Computed properties of Nb4N2O (P-6m2)

Nb4N2O was derived from V4P2O (P-6m2; itself a randomly generated crystal) by replacing V by Nb, then replacing P by N.

PBEsol: plane-wave DFT (VASP), gave the structure
MACE-MPA-0: machine-learned potential, relaxed for itself
MS2: meta-GGA DFT (VASP), relaxed for itself

Computing times, on virtual CPUs of a shared server
Method | k-points | One run
PBEsol (VASP) | 13×13×4 | 3.4 min on 2 CPUs
MS2 (VASP) | 13×13×4 | 2.9 min on 8 CPUs
MACE-MPA-0 | n/a | under 1 s on 1 CPU
One run is the wall time to compute the 7-atom cell from scratch, at fixed geometry with those k-points, plus any analysis of its bands, orbitals and charges, which differs between methods.

A machine-learned potential finds that this structure, once disturbed, distorts and gains at least 239 meV per atom. The density of states is a broadened average over interpolated bands, and can be 20% or more from the value at the Fermi level itself.

The crystal is hexagonal (P-6m2). Its primitive cell in JSON:
{"lattice_angstrom": [[3.2507, 0.0, 0.0], [-1.6253, 2.8152, 0.0], [0.0, 0.0, 9.4789]], "species": ["O", "N", "N", "Nb", "Nb", "Nb", "Nb"], "fractional": [[0.6667, 0.3333, 0.5], [0.3333, 0.6667, 0.8636], [0.3333, 0.6667, 0.1364], [0.0, 0.0, 0.0], [0.6667, 0.3333, 0.7399], [0.3333, 0.6667, 0.5], [0.6667, 0.3333, 0.2601]]}

At 0 K, MACE-MPA-0 finds it unstable, with imaginary vibration at the zone centre (down to 278i cm⁻¹).

Property | PBEsol | MACE-MPA-0 | MS2
Formation energy (eV/atom) | −1.001 | −0.826 | n/a
Volume per atom (Å³) | 12.39 | 12.96 | 12.55
Density of states at E_F (states/eV per atom) | 0.55 | n/a | 0.45

It has no band gap in PBEsol, and the states at the Fermi level are mainly Nb d.